Relaxed crystal structures

Cs6Pb2O5 (C2/m), relaxed in r2SCAN+rVV10:
{"group": "C2/m", "cell": {"a": 7.684, "b": 13.027, "c": 7.632, "beta": 101.18}, "sites": [["Cs", "4g", 0, 0.2269, 0], ["Cs", "4h", 0, 0.2564, 0.5], ["Cs", "4i", 0.3193, 0, 0.8142], ["Pb", "4i", 0.1906, 0, 0.2644], ["O", "2a", 0, 0, 0], ["O", "8j", 0.1489, 0.3747, 0.7933]]}

Cs2ZnO2 (I4/mmm), relaxed in r2SCAN+rVV10:
{"group": "I4/mmm", "cell": {"a": 4.341, "c": 13.791}, "sites": [["Cs", "4e", 0, 0, 0.339], ["Zn", "2a", 0, 0, 0], ["O", "4e", 0, 0, 0.126]]}

Cs2(IO3)I (R3m), relaxed in r2SCAN+rVV10:
{"group": "R3m", "cell": {"a": 6.38, "c": 17.657}, "sites": [["Cs", "3a", 0, 0, 0.203], ["Cs", "3a", 0, 0, 0.7174], ["I", "3a", 0, 0, 0.954], ["I", "3a", 0, 0, 0.5076], ["O", "9b", 0.1463, 0.8537, -0.0009]]}

CsInO2 (P63/mmc), relaxed in r2SCAN+rVV10:
{"group": "P6_3/mmc", "cell": {"a": 3.408, "c": 13.29}, "sites": [["Cs", "2c", "1/3", "2/3", 0.25], ["In", "2a", 0, 0, 0], ["O", "4f", "1/3", "2/3", 0.5819]]}

Cs2Ge2O3 (I213), relaxed in r2SCAN:
{"group": "I2_13", "cell": {"a": 8.612}, "sites": [["Cs", "8a", 0.9818, 0.9818, 0.9818], ["Ge", "8a", 0.2149, 0.2149, 0.2149], ["O", "12b", 0.2195, 0, 0.25]]}

Cs2Sn2O3 (Pmmn), relaxed in r2SCAN+rVV10:
{"group": "Pmmn", "origin": 2, "cell": {"a": 6.215, "b": 8.801, "c": 6.492}, "sites": [["Cs", "2a", 0.25, 0.25, 0.2672], ["Cs", "2b", 0.25, 0.75, 0.2579], ["Sn", "4e", 0.25, 0.0177, 0.7948], ["O", "2a", 0.25, 0.25, 0.7725], ["O", "4c", 0, 0, 0]]}

Cs2CdO2 (I4/mmm), relaxed in r2SCAN+rVV10:
{"group": "I4/mmm", "cell": {"a": 4.31, "c": 14.746}, "sites": [["Cs", "4e", 0, 0, 0.3323], ["Cd", "2a", 0, 0, 0], ["O", "4e", 0, 0, 0.1323]]}
